Relaxed crystal structures

Cd7ZnSn8As12P4 (P1), no spin, relaxed in r2SCAN+rVV10:
{"group": "P1", "cell": {"a": 13.258, "b": 8.52, "c": 8.516, "alpha": 90.28, "beta": 108.49, "gamma": 108.46}, "sites": [["Zn", "1a", 0.1208, 0.4312, 0.4297], ["Cd", "1a", 0.1203, 0.9299, 0.9299], ["Cd", "1a", 0.8822, 0.076, 0.074], ["Cd", "1a", 0.8824, 0.5665, 0.5704], ["Cd", "1a", 0.6201, 0.6798, 0.1795], ["Cd", "1a", 0.6205, 0.1798, 0.6804], ["Cd", "1a", 0.3766, 0.3205, 0.813], ["Cd", "1a", 0.377, 0.8168, 0.324], ["Sn", "1a", 0.1257, 0.4336, 0.9456], ["Sn", "1a", 0.1231, 0.933, 0.4432], ["Sn", "1a", 0.8775, 0.5537, 0.0725], ["Sn", "1a", 0.8774, 0.06, 0.5647], ["Sn", "1a", 0.6289, 0.6851, 0.6965], ["Sn", "1a", 0.62, 0.1809, 0.1923], ["Sn", "1a", 0.3738, 0.8017, 0.813], ["Sn", "1a", 0.3741, 0.3083, 0.3192], ["As", "1a", 0.0083, 0.3728, 0.6239], ["As", "1a", -0.0013, 0.869, 0.1299], ["As", "1a", 0.4962, 0.1173, 0.8762], ["As", "1a", 0.5017, 0.6212, 0.383], ["As", "1a", 0.2515, 0.7455, 0.0057], ["As", "1a", 0.2418, 0.2524, 0.4991], ["As", "1a", 0.7533, 0.4939, 0.7581], ["As", "1a", 0.748, 0.9959, 0.2532], ["As", "1a", 0.7487, 0.4927, 0.256], ["As", "1a", 0.754, 0.9996, 0.7566], ["As", "1a", 0.2509, 0.2457, 0.0052], ["As", "1a", 0.2416, 0.7312, 0.5014], ["P", "1a", 0.0083, 0.3819, 0.1394], ["P", "1a", -0.0011, 0.8765, 0.6219], ["P", "1a", 0.5013, 0.6268, 0.8715], ["P", "1a", 0.4965, 0.1257, 0.3742]]}
